Relaxed structures from a DFT study of the gas-phase protolysis RhCl(CO)2 + HN(CH3)2 → Rh(N(CH3)2)(CO)2 + HCl

They can include metastable forms and fragments. Learned potentials proposed many of the starting structures.

The reactants' complex (4 C, 1 Cl, 7 H, 1 N, 2 O and 1 Rh atoms, singlet), relaxed in ωB97X-D3(BJ):
16
pbc="F F F"
Rh 0.255 -0.245 -1.405
C -0.293 1.527 -1.398
O -0.634 2.619 -1.366
C 0.509 -0.268 -3.26
O 0.673 -0.315 -4.384
Cl 0.926 -2.469 -1.287
C -1.348 -0.308 1.188
H -1.69 0.727 1.048
H -1.998 -0.976 0.608
H -1.422 -0.563 2.259
N 0.036 -0.439 0.705
H 0.315 -1.418 0.774
C 0.985 0.373 1.485
H 0.932 0.126 2.559
H 0.75 1.439 1.355
H 2.004 0.189 1.118
